Relaxed point defects in RbGeBr3 (Cc)

Each is one defect in a periodic cell, named by the atoms that it adds and removes. Nearby atoms may have rearranged, and its site needn't be the most stable one. Unless it was free, the lattice is the bulk crystal's, which may come from another functional.

One interstitial H atom (Br30Ge10HRb10, charge +1), relaxed in r2SCAN+rVV10:
51
Lattice="-9.3845 0 -6.144 2.5808 -3.8813 -12.275 2.2679 -11.6438 6.1397" pbc="T T T"
Br -5.795 -4.441 -15.589
Rb -4.536 -13.491 -12.81
Br -4.021 -9.939 -12.775
Br -0.287 -3.687 -12.81
Br -1.171 -7.326 -12.575
Rb -4.344 -5.885 -12.647
Ge -2.016 -9.532 -11.291
H -1.874 -13.281 -11.079
Br -2.479 -12.206 -10.028
Br -2.71 -4.169 -9.763
Br 0.641 -9.411 -9.693
Br -6.511 -5.555 -9.676
Rb -6.7 -1.969 -9.7
Rb 0.379 -5.834 -9.602
Br -3.347 -8.347 -9.473
Rb 0.808 -13.495 -9.435
Ge -4.553 -5.773 -8.079
Ge -4.623 -13.622 -8.019
Ge 2.55 -9.61 -8.043
Br -5.029 -11.437 -6.741
Br 1.953 -7.552 -6.702
Br -5.127 -3.701 -6.724
Br -1.859 -13.924 -6.552
Rb -1.979 -2.056 -6.562
Br 1.344 -11.298 -6.5
Br -5.79 -7.497 -6.532
Br -1.875 -6.187 -6.532
Rb -1.922 -9.8 -6.433
Br 1.196 -3.505 -6.441
Ge -6.937 -9.757 -5.027
Ge 0.035 -13.648 -4.903
Ge 0.062 -5.925 -4.935
Ge -7.023 -1.989 -4.931
Br -0.396 -8.145 -3.653
Br -7.479 -4.117 -3.659
Rb -4.402 -5.757 -3.603
Br -4.115 -1.524 -3.624
Br 2.853 -13.27 -3.5
Rb 2.748 -9.669 -3.46
Br -4.197 -9.336 -3.48
Br -1.244 -12.108 -3.311
Br -1.151 -4.352 -3.341
Ge -2.234 -1.789 -1.982
Ge -2.25 -9.425 -1.895
Br -2.655 -7.217 -0.788
Br 0.492 -2.256 -0.456
Br 0.492 -10.07 -0.43
Rb 0.525 -5.8 -0.413
Br -3.801 -10.678 0.066
Br 1.83 -11.892 2.596
Br 1.282 -8.038 2.616

One interstitial H atom (Br30Ge10HRb10, charge -1), relaxed in r2SCAN+rVV10:
51
Lattice="-9.3845 0 -6.144 2.5808 -3.8813 -12.275 2.2679 -11.6438 6.1397" pbc="T T T"
Br -5.759 -4.23 -15.856
Rb -4.334 -5.795 -12.8
Br -0.127 -3.595 -12.777
Br -3.912 -10.374 -12.625
Br -1.069 -7.227 -12.579
Ge -2.014 -9.766 -11.047
Br -2.944 -4.234 -9.951
H -4.999 -11.703 -9.866
Br 0.865 -9.084 -9.715
Rb -6.616 -2.05 -9.743
Br -2.059 -11.767 -9.508
Br -3.509 -8.313 -9.538
Br -6.61 -5.625 -9.466
Rb 0.355 -5.518 -9.534
Ge -4.731 -12.875 -8.782
Ge 2.692 -9.587 -8.041
Ge -4.494 -5.78 -8.039
Br -5.081 -11.328 -6.778
Br -1.952 -13.951 -6.699
Br -1.721 -6.107 -6.69
Br -5.017 -3.717 -6.653
Br 1.214 -11.337 -6.54
Rb -1.957 -9.76 -6.496
Br 2.105 -7.618 -6.522
Br -5.725 -7.384 -6.346
Br 1.225 -3.749 -6.318
Rb -1.974 -2.065 -6.347
Ge -0.016 -13.627 -5.088
Ge -6.877 -9.78 -5.023
Ge 0.214 -5.71 -5.044
Ge -6.935 -1.904 -4.994
Br -0.615 -8.2 -3.589
Br -1.319 -12.075 -3.498
Rb 2.542 -9.659 -3.483
Br -4.18 -1.568 -3.475
Br -4.221 -9.356 -3.433
Rb -4.388 -5.806 -3.352
Br -1.203 -4.286 -3.407
Br -7.444 -4.146 -3.409
Br 2.17 -13.526 -3.037
Ge -2.135 -9.591 -1.963
Ge -2.256 -1.861 -1.841
Rb -6.631 -9.96 -0.628
Br -2.635 -7.513 -0.516
Br 0.588 -2.347 -0.53
Br 0.507 -10.104 -0.431
Rb 0.48 -5.875 -0.341
Br -3.559 -11.437 -0.241
Br 1.966 -11.921 2.503
Rb -1.841 -9.745 2.634
Br 1.227 -8.159 2.709

One interstitial H atom (Br30Ge10HRb10, atomic moments summing to 0.8 μB), loosely relaxed in r2SCAN+rVV10:
51
Lattice="-9.3845 0 -6.144 2.5808 -3.8813 -12.275 2.2679 -11.6438 6.1397" pbc="T T T"
Br -5.767 -4.132 -15.874
Rb -4.305 -5.804 -12.766
Br -0.151 -3.616 -12.759
Br -3.939 -10.35 -12.618
Br -1 -7.304 -12.587
Ge -2.054 -9.757 -11.046
H -5.002 -11.704 -9.917
Br -2.948 -4.167 -9.915
Br 0.825 -9.146 -9.676
Rb -6.615 -2.041 -9.701
Br -2.104 -11.789 -9.526
Br -3.501 -8.3 -9.541
Br -6.606 -5.621 -9.459
Rb 0.362 -5.572 -9.539
Ge -4.728 -12.836 -8.812
Ge 2.682 -9.57 -8.042
Ge -4.512 -5.755 -8.021
Br -5.072 -11.368 -6.817
Br -1.885 -13.937 -6.701
Br -1.721 -6.077 -6.682
Br -5.039 -3.731 -6.605
Br 1.282 -11.42 -6.514
Rb -1.913 -9.752 -6.509
Br 2.099 -7.64 -6.524
Br -5.678 -7.427 -6.382
Rb -1.968 -2.072 -6.386
Br 1.262 -3.756 -6.316
Ge 0.003 -13.603 -5.077
Ge -6.897 -9.776 -5.021
Ge 0.2 -5.679 -5.042
Ge -6.984 -1.858 -4.974
Br -0.653 -8.176 -3.552
Br -1.288 -12.068 -3.518
Rb 2.54 -9.588 -3.48
Br -4.23 -9.37 -3.423
Rb -4.397 -5.789 -3.37
Br -1.184 -4.246 -3.421
Br -7.526 -4.124 -3.396
Br -4.202 -1.584 -3.445
Br 2.249 -13.606 -3.106
Ge -2.156 -9.571 -1.965
Ge -2.276 -1.845 -1.831
Rb -6.623 -9.972 -0.634
Br -2.661 -7.552 -0.496
Br 0.581 -2.323 -0.509
Br 0.516 -10.085 -0.439
Rb 0.475 -5.888 -0.355
Br -3.537 -11.544 -0.268
Br 1.924 -11.894 2.502
Rb -1.839 -9.74 2.637
Br 1.249 -8.168 2.683
